Relaxed structures: C2/m CuAl(10-1) on P6/mmm ZrB2(10-11)

3 cells of CuAl(10-1) on 8 of ZrB2(10-11), with [101] along [2-1-1-3]; the film is strained by −0.2% and −4.7% in the plane and +2.2% along its normal. The learned potential PET-MAD placed the film on the substrate, for up to three pairs of terminations. DFT then relaxed up to 6 Å on each side of the interface, with the rest of the substrate held and the rest of the film rigid, and the same atoms of each slab alone.

The interface (60 Al, 96 B, 60 Cu and 48 Zr atoms), relaxed in r2SCAN+rVV10:
264
Lattice="-3.1646 -8.965 0 11.076 -4.4825 0 0 0 40.32" pbc="T T F"
B 4.748 -10.978 7.203
B 7.913 -10.978 7.203
B 0.002 -6.495 7.203
B 3.166 -6.495 7.203
B 6.331 -6.495 7.203
B 9.495 -6.495 7.203
B 1.584 -2.013 7.203
B 4.748 -2.013 7.203
Zr -1.582 -8.394 7.45
Zr 1.583 -8.394 7.45
Zr 4.747 -8.394 7.45
Zr 7.912 -8.394 7.45
Zr 0.001 -3.911 7.45
Zr 3.165 -3.911 7.45
Zr 6.33 -3.911 7.45
Zr 9.494 -3.911 7.45
B 3.166 -10.367 7.68
B 6.331 -10.367 7.68
B -1.581 -5.885 7.68
B 1.584 -5.885 7.68
B 4.749 -5.885 7.68
B 7.913 -5.885 7.68
B 0.002 -1.402 7.68
B 3.166 -1.402 7.68
B 0.001 -9.221 9.229
B 3.165 -9.221 9.229
B 6.33 -9.221 9.229
B -1.582 -4.738 9.229
B 1.583 -4.738 9.229
B 4.747 -4.738 9.229
B 7.912 -4.738 9.229
B 0.001 -0.256 9.229
Zr 4.746 -11.183 9.625
Zr 7.911 -11.183 9.625
Zr 0 -6.7 9.625
Zr 3.164 -6.7 9.625
Zr 6.329 -6.7 9.625
Zr 9.493 -6.7 9.625
Zr 1.582 -2.218 9.625
Zr 4.746 -2.218 9.625
B -1.583 -8.658 9.934
B 1.582 -8.658 9.934
B 4.746 -8.658 9.934
B 7.911 -8.658 9.934
B 0 -4.175 9.934
B 3.164 -4.175 9.934
B 6.329 -4.175 9.934
B 9.493 -4.175 9.934
B 6.33 -12.025 11.404
B -1.582 -7.543 11.404
B 1.583 -7.543 11.404
B 4.747 -7.543 11.404
B 7.912 -7.543 11.404
B 0 -3.06 11.404
B 3.165 -3.06 11.404
B 6.33 -3.06 11.404
Zr 0 -9.498 11.759
Zr 3.165 -9.498 11.759
Zr 6.329 -9.498 11.759
Zr -1.582 -5.016 11.759
Zr 1.582 -5.016 11.759
Zr 4.747 -5.016 11.759
Zr 7.912 -5.016 11.759
Zr 0 -0.533 11.759
B 4.747 -11.471 12.116
B 7.911 -11.471 12.116
B 0 -6.989 12.116
B 3.165 -6.989 12.116
B 6.329 -6.989 12.116
B 9.494 -6.989 12.116
B 1.582 -2.506 12.116
B 4.747 -2.506 12.116
B 1.582 -10.354 13.561
B 4.747 -10.354 13.561
B 7.911 -10.354 13.561
B 0 -5.872 13.561
B 3.165 -5.872 13.561
B 6.329 -5.872 13.561
B 9.494 -5.872 13.561
B 1.582 -1.389 13.561
Zr 6.329 -12.313 13.916
Zr -1.581 -7.831 13.923
Zr 1.583 -7.832 13.933
Zr 4.741 -7.832 13.925
Zr 7.909 -7.833 13.912
Zr 0.002 -3.354 13.913
Zr 3.164 -3.352 13.923
Zr 6.329 -3.35 13.924
B 0.004 -9.786 14.282
B 3.163 -9.79 14.285
B 6.326 -9.791 14.275
B -1.581 -5.31 14.279
B 1.586 -5.31 14.281
B 4.744 -5.309 14.286
B 7.909 -5.304 14.274
B 0.005 -0.82 14.274
B 7.914 -13.15 15.742
B 6.323 -8.677 15.723
B 9.496 -8.679 15.732
B 1.583 -4.191 15.739
B 7.913 -4.189 15.742
B 0 -8.672 15.764
B 3.156 -8.672 15.76
B 4.746 -4.189 15.751
Zr 1.582 -10.623 16.094
Zr 4.743 -10.632 16.095
Zr 7.912 -10.633 16.091
Zr 0.001 -6.153 16.095
Zr 3.155 -6.141 16.107
Zr 6.322 -6.147 16.089
Zr 9.497 -6.148 16.052
Zr 1.589 -1.664 16.077
B 6.335 -12.581 16.445
B 7.906 -8.115 16.411
B 0.006 -3.634 16.424
B -1.583 -8.111 16.462
B 1.576 -8.115 16.487
B 4.73 -8.107 16.453
B 3.172 -3.628 16.465
B 6.334 -3.635 16.456
B 7.911 -6.973 17.79
B 0.006 -2.482 17.814
B 3.166 -11.458 17.855
B 6.334 -11.471 17.932
B -1.58 -6.97 17.902
B 1.568 -6.969 17.935
B 4.731 -6.952 17.868
B 3.163 -2.471 17.878
Zr 6.327 -8.899 18.197
Zr 7.898 -13.393 18.256
Zr -0.009 -8.934 18.341
Zr 3.165 -8.938 18.329
Zr 9.501 -8.933 18.255
Zr 7.954 -4.453 18.256
Zr 1.555 -4.406 18.282
Zr 4.756 -4.423 18.288
B 9.481 -6.421 18.438
B 1.6 -10.884 18.549
B 4.76 -10.94 18.547
B 1.561 -1.909 18.504
B 7.882 -10.879 18.58
B -0.016 -6.406 18.558
B 3.154 -6.382 18.616
B 6.338 -6.405 18.585
Al 8.026 -7.189 19.926
Cu 6.499 -2.793 19.926
Al 4.777 -7.246 20.043
Cu 3.151 -2.521 19.983
Al -0.189 -2.372 20.02
Al 1.539 -7.292 20.212
Al -1.766 -7.054 20.185
Al 4.994 -9.946 20.536
Cu 7.63 -9.681 20.488
Al 6.494 -5.229 20.724
Al 3.018 -4.895 20.674
Al 1.873 -10.08 20.843
Al 0.259 -4.87 20.914
Cu 0.132 -0.168 21.006
Al -0.654 -9.27 21.413
Al 6.465 -11.909 21.627
Cu 8.856 -5.37 21.595
Cu 4.979 -3.614 21.662
Cu 3.443 -8.438 21.809
Cu 1.506 -2.514 21.764
Cu 7.954 -7.671 22.137
Cu -0.163 -6.962 22.103
Cu 4.541 -6.091 22.094
Cu -0.768 -2.993 22.462
Al 9.182 -9.708 22.584
Al 5.729 -8.154 22.713
Al 2.147 -6.361 22.747
Cu 4.899 -10.447 22.942
Cu 1.273 -8.804 22.949
Cu -2.452 -7.544 22.881
Al 7.28 -3.781 22.98
Al 3.611 -2.192 23.128
Al 0.115 -0.869 23.276
Al 8.514 -6.122 23.953
Al 4.792 -4.587 23.956
Al 1.228 -3.388 23.957
Cu 3.955 -7.153 24.209
Cu 0.262 -5.68 24.169
Cu 7.593 -8.67 24.257
Al 6.808 -11.106 24.364
Al 3.094 -9.58 24.353
Al -0.575 -8.128 24.402
Cu -1.997 -6.134 25.129
Al -1.213 -3.911 25.104
Cu 5.36 -9.115 25.197
Cu 1.695 -7.618 25.21
Al 6.152 -6.886 25.219
Cu 4.55 -11.394 25.251
Cu 0.899 -9.898 25.311
Cu -2.805 -8.417 25.319
Al 2.462 -5.418 25.299
Cu 6.921 -4.694 25.345
Cu 3.234 -3.211 25.418
Cu -0.463 -1.747 25.453
Al 9.194 -4.254 26.148
Al 5.502 -2.76 26.148
Al 1.81 -1.266 26.148
Cu 8.35 -6.675 26.418
Cu 4.658 -5.181 26.418
Cu 0.966 -3.687 26.418
Al 7.514 -9.057 26.632
Al 3.822 -7.563 26.632
Al 0.13 -6.068 26.632
Al 5.043 -10.03 27.413
Al 1.351 -8.536 27.413
Al -2.341 -7.042 27.413
Cu 7.371 -3.449 27.631
Cu 3.679 -1.955 27.631
Cu -0.013 -0.461 27.631
Al 6.527 -5.87 27.903
Al 2.835 -4.376 27.903
Al -0.857 -2.882 27.903
Cu 8.804 -5.399 28.585
Cu 5.112 -3.904 28.585
Cu 1.42 -2.41 28.585
Cu 7.98 -7.694 28.732
Cu 4.288 -6.2 28.732
Cu 0.596 -4.706 28.732
Al 6.392 -12.168 28.774
Al 2.7 -10.674 28.774
Al -0.992 -9.179 28.774
Cu 7.175 -9.962 28.893
Cu 3.483 -8.468 28.893
Cu -0.209 -6.974 28.893
Al 5.772 -7.947 29.68
Al 2.08 -6.453 29.68
Al -1.612 -4.958 29.68
Cu 4.89 -10.455 29.79
Cu 1.198 -8.961 29.79
Cu -2.494 -7.467 29.79
Al 7.207 -3.912 30.075
Al 3.515 -2.417 30.075
Al -0.177 -0.923 30.075
Al 8.377 -6.355 30.797
Al 4.685 -4.861 30.797
Al 0.993 -3.366 30.797
Cu 7.629 -8.649 31.242
Cu 3.937 -7.155 31.242
Cu 0.245 -5.66 31.242
Al 6.773 -11.044 31.393
Al 3.081 -9.55 31.393
Al -0.611 -8.056 31.393
Cu 5.345 -9.147 31.872
Cu 1.653 -7.653 31.872
Cu -2.039 -6.159 31.872
Cu 4.512 -11.438 32.073
Cu 0.82 -9.944 32.073
Cu -2.872 -8.45 32.073
Cu 6.846 -4.762 32.316
Cu 3.154 -3.268 32.316
Cu -0.538 -1.774 32.316
Al 6.042 -7.007 32.505
Al 2.35 -5.513 32.505
Al -1.342 -4.019 32.505
Al 9.129 -4.314 32.77
Al 5.437 -2.82 32.77
Al 1.745 -1.326 32.77
Cu 8.298 -6.627 33.199
Cu 4.606 -5.133 33.199
Cu 0.914 -3.638 33.199

The strained slab of C2/m CuAl(10-1) alone (60 Al and 60 Cu atoms), relaxed in r2SCAN+rVV10:
120
Lattice="-3.1646 -8.965 0 11.076 -4.4825 0 0 0 26.88" pbc="T T F"
Al 4.203 -7.515 6.819
Al 1.667 -6.154 6.876
Al 9.244 -9.24 7.01
Al -2.29 -7.176 7.178
Al 5.125 -9.941 7.291
Al 1.486 -8.63 7.334
Cu 7.375 -3.397 7.58
Cu 3.741 -1.9 7.603
Cu 0.017 -0.394 7.595
Al -0.781 -2.645 7.825
Al 6.526 -5.775 7.94
Al 2.916 -4.178 7.85
Al 6.441 -12.072 8.383
Al -0.903 -9.111 8.431
Al 2.798 -10.619 8.488
Cu -0.16 -6.881 8.634
Cu 8.81 -5.305 8.598
Cu 0.6 -4.598 8.607
Cu 5.151 -3.828 8.642
Cu 1.463 -2.325 8.617
Cu 7.266 -9.902 8.721
Cu 8.067 -7.614 8.688
Cu 4.282 -6.084 8.786
Cu 3.468 -8.433 9.004
Al 5.796 -7.98 9.448
Al 2.053 -6.473 9.616
Al -1.589 -4.984 9.66
Cu 4.956 -10.355 9.818
Cu -2.438 -7.393 9.764
Cu 1.212 -8.895 9.868
Al 7.329 -3.76 10.032
Al 3.603 -2.276 10.043
Al -0.077 -0.787 10.024
Al 8.498 -6.251 10.788
Al 4.8 -4.72 10.825
Al 1.082 -3.279 10.772
Cu 7.621 -8.642 11.042
Cu 3.968 -7.141 11.085
Cu 0.261 -5.672 11.061
Al 6.803 -11.075 11.21
Al -0.604 -8.073 11.238
Al 3.101 -9.586 11.296
Cu 5.379 -9.092 12.065
Cu 1.674 -7.595 12.07
Al 6.16 -6.898 12.126
Cu -2.018 -6.104 12.058
Cu 4.582 -11.38 12.172
Cu 0.867 -9.88 12.187
Cu -2.819 -8.389 12.157
Al 2.448 -5.401 12.166
Al -1.244 -3.905 12.158
Cu 6.919 -4.7 12.276
Cu 3.214 -3.208 12.271
Cu -0.469 -1.712 12.268
Al 9.185 -4.232 13.018
Al 5.493 -2.738 13.018
Al 1.801 -1.244 13.018
Cu 8.341 -6.654 13.287
Cu 4.649 -5.16 13.287
Cu 0.957 -3.665 13.287
Al 7.505 -9.035 13.502
Al 3.813 -7.541 13.502
Al 0.121 -6.047 13.502
Al 5.035 -10.008 14.283
Al 1.343 -8.514 14.283
Al -2.349 -7.02 14.283
Cu 7.362 -3.428 14.5
Cu 3.67 -1.934 14.5
Cu -0.022 -0.44 14.5
Al 6.519 -5.849 14.773
Al 2.827 -4.355 14.773
Al -0.865 -2.861 14.773
Cu 8.796 -5.377 15.455
Cu 5.104 -3.883 15.455
Cu 1.412 -2.389 15.455
Al 6.383 -12.146 15.643
Al 2.691 -10.652 15.643
Al -1.001 -9.158 15.643
Cu 7.972 -7.673 15.602
Cu 4.28 -6.179 15.602
Cu 0.588 -4.684 15.602
Cu 7.166 -9.941 15.763
Cu 3.474 -8.447 15.763
Cu -0.218 -6.952 15.763
Al 5.764 -7.925 16.549
Al 2.072 -6.431 16.549
Al -1.62 -4.937 16.549
Cu 4.881 -10.434 16.66
Cu 1.189 -8.939 16.66
Cu -2.503 -7.445 16.66
Al 7.199 -3.89 16.945
Al 3.506 -2.396 16.945
Al -0.186 -0.902 16.945
Al 8.369 -6.333 17.667
Al 4.677 -4.839 17.667
Al 0.985 -3.345 17.667
Cu 7.62 -8.627 18.111
Cu 3.928 -7.133 18.111
Cu 0.236 -5.639 18.111
Al 6.765 -11.023 18.262
Al 3.073 -9.528 18.262
Al -0.619 -8.034 18.262
Cu 5.337 -9.126 18.742
Cu 1.645 -7.632 18.742
Cu -2.047 -6.137 18.742
Cu 4.504 -11.417 18.943
Cu 0.812 -9.923 18.943
Cu -2.88 -8.428 18.943
Cu 6.838 -4.741 19.186
Cu 3.145 -3.247 19.186
Cu -0.546 -1.752 19.186
Al 6.033 -6.986 19.375
Al 2.341 -5.492 19.375
Al -1.351 -3.997 19.375
Al 9.121 -4.293 19.639
Al 5.429 -2.799 19.639
Al 1.737 -1.305 19.639
Cu 8.29 -6.605 20.069
Cu 4.598 -5.111 20.069
Cu 0.906 -3.617 20.069

The interface (60 Al, 96 B, 60 Cu and 48 Zr atoms), relaxed in r2SCAN+rVV10:
264
Lattice="-3.1646 -8.965 0 11.076 -4.4825 0 0 0 40.32" pbc="T T F"
B 4.748 -10.978 7.197
B 7.913 -10.978 7.197
B 0.002 -6.495 7.197
B 3.166 -6.495 7.197
B 6.331 -6.495 7.197
B 9.495 -6.495 7.197
B 1.584 -2.013 7.197
B 4.748 -2.013 7.197
Zr -1.582 -8.394 7.444
Zr 1.583 -8.394 7.444
Zr 4.747 -8.394 7.444
Zr 7.912 -8.394 7.444
Zr 0.001 -3.911 7.444
Zr 3.165 -3.911 7.444
Zr 6.33 -3.911 7.444
Zr 9.494 -3.911 7.444
B 3.166 -10.367 7.674
B 6.331 -10.367 7.674
B -1.581 -5.885 7.674
B 1.584 -5.885 7.674
B 4.749 -5.885 7.674
B 7.913 -5.885 7.674
B 0.002 -1.402 7.674
B 3.166 -1.402 7.674
B 0.001 -9.221 9.223
B 3.165 -9.221 9.223
B 6.33 -9.221 9.223
B -1.582 -4.738 9.223
B 1.583 -4.738 9.223
B 4.747 -4.738 9.223
B 7.912 -4.738 9.223
B 0.001 -0.256 9.223
Zr 4.746 -11.183 9.619
Zr 7.911 -11.183 9.619
Zr 0 -6.7 9.619
Zr 3.164 -6.7 9.619
Zr 6.329 -6.7 9.619
Zr 9.493 -6.7 9.619
Zr 1.582 -2.218 9.619
Zr 4.746 -2.218 9.619
B -1.583 -8.658 9.928
B 1.582 -8.658 9.928
B 4.746 -8.658 9.928
B 7.911 -8.658 9.928
B 0 -4.175 9.928
B 3.164 -4.175 9.928
B 6.329 -4.175 9.928
B 9.493 -4.175 9.928
B 6.33 -12.025 11.398
B -1.582 -7.543 11.398
B 1.583 -7.543 11.398
B 4.747 -7.543 11.398
B 7.912 -7.543 11.398
B 0 -3.06 11.398
B 3.165 -3.06 11.398
B 6.33 -3.06 11.398
Zr 0 -9.498 11.753
Zr 3.165 -9.498 11.753
Zr 6.329 -9.498 11.753
Zr -1.582 -5.016 11.753
Zr 1.582 -5.016 11.753
Zr 4.747 -5.016 11.753
Zr 7.912 -5.016 11.753
Zr 0 -0.533 11.753
B 4.747 -11.471 12.11
B 7.911 -11.471 12.11
B 0 -6.989 12.11
B 3.165 -6.989 12.11
B 6.329 -6.989 12.11
B 9.494 -6.989 12.11
B 1.582 -2.506 12.11
B 4.747 -2.506 12.11
B 1.582 -10.354 13.555
B 4.747 -10.354 13.555
B 7.911 -10.354 13.555
B 0 -5.872 13.555
B 3.165 -5.872 13.555
B 6.329 -5.872 13.555
B 9.494 -5.872 13.555
B 1.582 -1.389 13.555
Zr 6.33 -12.313 13.915
Zr -1.58 -7.834 13.922
Zr 1.581 -7.834 13.918
Zr 4.743 -7.832 13.917
Zr 7.908 -7.833 13.905
Zr 0.003 -3.35 13.909
Zr 6.328 -3.351 13.918
Zr 3.167 -3.345 13.919
B 0.002 -9.792 14.283
B 3.162 -9.794 14.278
B 6.329 -9.79 14.27
B -1.586 -5.307 14.267
B 1.587 -5.306 14.272
B 4.742 -5.305 14.277
B 7.91 -5.304 14.268
B 0.006 -0.824 14.275
B 7.912 -13.159 15.744
B 3.158 -8.673 15.734
B 6.329 -8.676 15.73
B 9.491 -8.669 15.721
B 1.583 -4.182 15.735
B 4.739 -4.186 15.746
B 7.913 -4.192 15.731
B -0.001 -8.677 15.763
Zr 1.578 -10.631 16.097
Zr 4.752 -10.638 16.084
Zr 7.91 -10.629 16.084
Zr 0.001 -6.142 16.059
Zr 3.154 -6.149 16.099
Zr 6.32 -6.145 16.071
Zr 9.492 -6.141 16.054
Zr 1.59 -1.659 16.108
B 6.335 -12.591 16.448
B 4.745 -8.112 16.435
B 7.904 -8.108 16.432
B 0.002 -3.613 16.415
B 6.332 -3.638 16.448
B -1.586 -8.123 16.468
B 1.577 -8.115 16.465
B 3.16 -3.613 16.474
B 4.74 -6.967 17.82
B -0.002 -2.462 17.812
B 3.175 -11.462 17.851
B 6.346 -11.463 17.893
B -1.602 -6.969 17.868
B 1.566 -6.969 17.921
B 7.904 -6.963 17.878
B 3.166 -2.48 17.971
Zr 3.163 -8.934 18.225
Zr 9.509 -8.9 18.222
Zr 1.536 -4.426 18.219
Zr 7.91 -13.403 18.288
Zr 0.022 -8.903 18.35
Zr 6.352 -8.904 18.253
Zr 7.921 -4.473 18.254
Zr 4.709 -4.441 18.278
B -0.05 -6.395 18.427
B 9.498 -6.386 18.423
B 4.78 -10.874 18.548
B 6.301 -6.394 18.531
B 7.924 -10.869 18.556
B 3.132 -6.411 18.609
B 1.583 -1.934 18.629
B 4.762 -1.933 18.603
Cu 4.747 -7.28 19.875
Cu -0.191 -2.376 19.925
Al 6.499 -2.843 19.979
Cu 6.311 -11.712 20.07
Cu 0.927 -6.415 20.134
Al -1.534 -7.069 20.205
Al 8.355 -6.959 20.182
Cu 7.96 -9.719 20.359
Cu 1.538 -0.652 20.529
Cu 1.868 -9.995 20.582
Al 4.789 -9.648 20.619
Cu 3.246 -5.409 20.64
Al 5.97 -5.437 20.672
Al 1.979 -3.264 20.703
Al 2.651 -7.814 20.945
Cu -0.458 -4.542 20.955
Cu 8.003 -4.489 21.21
Cu 4.502 -3.383 21.227
Cu 6.565 -8.061 21.392
Al 10.332 -4.843 21.482
Cu 0.315 -8.058 21.874
Al 3.153 -1.466 22.106
Cu 7.773 -11.399 22.201
Cu 3.651 -11.136 22.2
Al 1.289 -5.712 22.418
Al 8.671 -8.89 22.492
Al 4.649 -7.242 22.544
Al 7.529 -6.315 22.988
Al 0.11 -3.188 23.008
Al 3.771 -4.721 23.139
Al 5.944 -10.005 23.224
Cu 1.031 -0.724 23.208
Cu 8.666 -3.568 23.264
Al 2.437 -8.948 23.379
Cu 4.757 -2.416 23.535
Al -1.302 -7.321 23.661
Al 6.38 -4.101 24.067
Al 9.888 -5.544 24.329
Cu 0.141 -9.32 24.37
Cu 7.562 -12.352 24.472
Cu 3.863 -10.828 24.512
Cu 8.206 -10.056 24.539
Cu 0.937 -7.07 24.468
Al 2.458 -2.54 24.471
Cu 4.55 -8.524 24.615
Cu 9.117 -7.732 24.588
Cu 5.426 -6.185 24.627
Cu 1.719 -4.756 24.615
Al 3.14 -6.693 25.344
Al -0.558 -5.227 25.326
Al 6.826 -8.209 25.353
Cu 7.701 -5.789 25.626
Cu 4.009 -4.295 25.626
Cu 0.317 -2.801 25.626
Al 5.372 -12.373 25.841
Al 1.68 -10.879 25.841
Al -2.012 -9.385 25.841
Al 7.843 -11.4 26.622
Al 4.151 -9.906 26.622
Al 0.459 -8.411 26.622
Cu 8.68 -9.015 26.839
Cu 4.988 -7.521 26.839
Cu 1.296 -6.027 26.839
Al 9.523 -6.594 27.111
Al 5.831 -5.1 27.111
Al 2.139 -3.606 27.111
Cu 7.241 -7.084 27.884
Cu 3.549 -5.59 27.884
Cu -0.143 -4.095 27.884
Al 6.482 -9.269 27.953
Al 2.791 -7.775 27.953
Al -0.902 -6.28 27.953
Cu 8.067 -4.789 27.961
Cu 4.375 -3.295 27.961
Cu 0.683 -1.8 27.961
Cu 5.713 -11.467 28.071
Cu 2.021 -9.972 28.071
Cu -1.671 -8.478 28.071
Al 10.293 -4.497 28.863
Al 6.601 -3.002 28.863
Al 2.909 -1.508 28.863
Cu 7.978 -11.017 29.051
Cu 4.286 -9.523 29.051
Cu 0.594 -8.029 29.051
Al 8.815 -8.615 29.32
Al 5.122 -7.12 29.32
Al 1.43 -5.626 29.32
Al 7.645 -6.157 30.087
Al 3.953 -4.662 30.087
Al 0.261 -3.168 30.087
Cu 8.45 -3.778 30.316
Cu 4.758 -2.284 30.316
Cu 1.066 -0.789 30.316
Al 6.126 -10.328 30.52
Al 2.434 -8.834 30.52
Al -1.258 -7.34 30.52
Cu 7.556 -12.263 31.332
Cu 3.864 -10.768 31.332
Cu 0.172 -9.274 31.332
Cu 8.336 -9.971 31.428
Cu 4.644 -8.477 31.428
Cu 0.952 -6.983 31.428
Cu 9.182 -7.703 31.51
Cu 5.49 -6.209 31.51
Cu 1.798 -4.715 31.51
Al 9.987 -5.514 31.638
Al 6.295 -4.02 31.638
Al 2.603 -2.526 31.638
Al 6.932 -8.069 32.301
Al 3.24 -6.575 32.301
Al -0.452 -5.081 32.301
Cu 7.761 -5.761 32.521
Cu 4.069 -4.267 32.521
Cu 0.377 -2.773 32.521
Al 8.659 -3.515 32.847
Al 4.967 -2.021 32.847
Al 1.275 -0.527 32.847
Al 5.504 -9.997 33.21
Al 1.812 -8.503 33.21
Al -1.88 -7.008 33.21

The strained slab of C2/m CuAl(10-1) alone (60 Al and 60 Cu atoms), relaxed in r2SCAN+rVV10:
120
Lattice="-3.1646 -8.965 0 11.076 -4.4825 0 0 0 26.88" pbc="T T F"
Cu 8.625 -8.972 6.899
Cu 4.933 -7.478 6.899
Cu 1.24 -5.984 6.9
Al 9.472 -6.645 7.256
Al 5.78 -5.151 7.256
Al 2.088 -3.657 7.256
Al 6.381 -9.31 7.638
Al 2.689 -7.817 7.637
Al -1.004 -6.322 7.638
Cu 7.189 -7.093 7.719
Cu 3.497 -5.599 7.719
Cu -0.195 -4.104 7.719
Cu 8.02 -4.816 7.948
Cu 4.328 -3.322 7.948
Cu 0.636 -1.828 7.948
Cu 5.685 -11.486 8.168
Cu 1.993 -9.992 8.169
Cu -1.699 -8.497 8.169
Al 10.268 -4.442 8.669
Al 6.576 -2.948 8.669
Al 2.884 -1.454 8.669
Cu 7.956 -10.983 8.825
Cu 4.265 -9.489 8.825
Cu 0.573 -7.994 8.824
Al 8.728 -8.668 9.255
Al 5.035 -7.174 9.256
Al 1.344 -5.68 9.256
Al 7.541 -6.23 9.973
Al 3.849 -4.736 9.973
Al 0.157 -3.242 9.973
Cu 8.376 -3.823 10.244
Cu 4.684 -2.328 10.244
Cu 0.992 -0.834 10.244
Al 6.083 -10.295 10.38
Al 2.392 -8.8 10.38
Al -1.3 -7.306 10.38
Cu 7.495 -12.288 11.152
Cu 3.803 -10.794 11.152
Cu 0.111 -9.3 11.152
Cu 8.297 -10.021 11.32
Cu 4.605 -8.527 11.32
Cu 0.913 -7.033 11.32
Al 9.882 -5.538 11.273
Al 6.19 -4.043 11.273
Al 2.498 -2.549 11.273
Cu 9.122 -7.724 11.461
Cu 5.43 -6.23 11.461
Cu 1.738 -4.736 11.461
Al 6.841 -8.202 12.153
Al 3.149 -6.708 12.153
Al -0.543 -5.214 12.153
Cu 7.706 -5.761 12.434
Cu 4.014 -4.266 12.434
Cu 0.322 -2.772 12.434
Al 5.377 -12.344 12.649
Al 1.685 -10.85 12.649
Al -2.007 -9.356 12.649
Al 7.848 -11.371 13.43
Al 4.156 -9.877 13.43
Al 0.464 -8.383 13.43
Cu 8.685 -8.987 13.647
Cu 4.993 -7.492 13.647
Cu 1.301 -5.998 13.647
Al 9.528 -6.565 13.919
Al 5.836 -5.071 13.919
Al 2.144 -3.577 13.919
Cu 7.246 -7.055 14.692
Cu 3.554 -5.561 14.692
Cu -0.138 -4.067 14.692
Al 6.487 -9.24 14.762
Al 2.796 -7.746 14.762
Al -0.897 -6.252 14.762
Cu 8.072 -4.76 14.769
Cu 4.38 -3.266 14.769
Cu 0.688 -1.772 14.769
Cu 5.718 -11.438 14.879
Cu 2.026 -9.944 14.879
Cu -1.666 -8.45 14.879
Al 10.298 -4.468 15.671
Al 6.606 -2.974 15.671
Al 2.914 -1.48 15.671
Cu 7.983 -10.989 15.859
Cu 4.291 -9.494 15.859
Cu 0.599 -8 15.859
Al 8.819 -8.586 16.128
Al 5.127 -7.092 16.128
Al 1.435 -5.598 16.128
Al 7.65 -6.128 16.895
Al 3.958 -4.634 16.895
Al 0.266 -3.14 16.895
Cu 8.455 -3.749 17.124
Cu 4.763 -2.255 17.124
Cu 1.071 -0.761 17.124
Al 6.131 -10.299 17.328
Al 2.439 -8.805 17.328
Al -1.253 -7.311 17.328
Cu 7.561 -12.234 18.14
Cu 3.869 -10.74 18.14
Cu 0.177 -9.246 18.14
Cu 8.341 -9.943 18.236
Cu 4.649 -8.448 18.236
Cu 0.957 -6.954 18.236
Cu 9.187 -7.674 18.318
Cu 5.495 -6.18 18.318
Cu 1.803 -4.686 18.318
Al 9.992 -5.485 18.446
Al 6.3 -3.991 18.446
Al 2.608 -2.497 18.446
Al 6.937 -8.041 19.109
Al 3.245 -6.547 19.109
Al -0.447 -5.052 19.109
Cu 7.766 -5.733 19.329
Cu 4.074 -4.239 19.329
Cu 0.382 -2.744 19.329
Al 5.499 -12.451 19.655
Al 1.807 -10.957 19.655
Al -1.885 -9.463 19.655
Al 5.509 -9.968 20.018
Al 1.817 -8.474 20.018
Al -1.875 -6.98 20.018
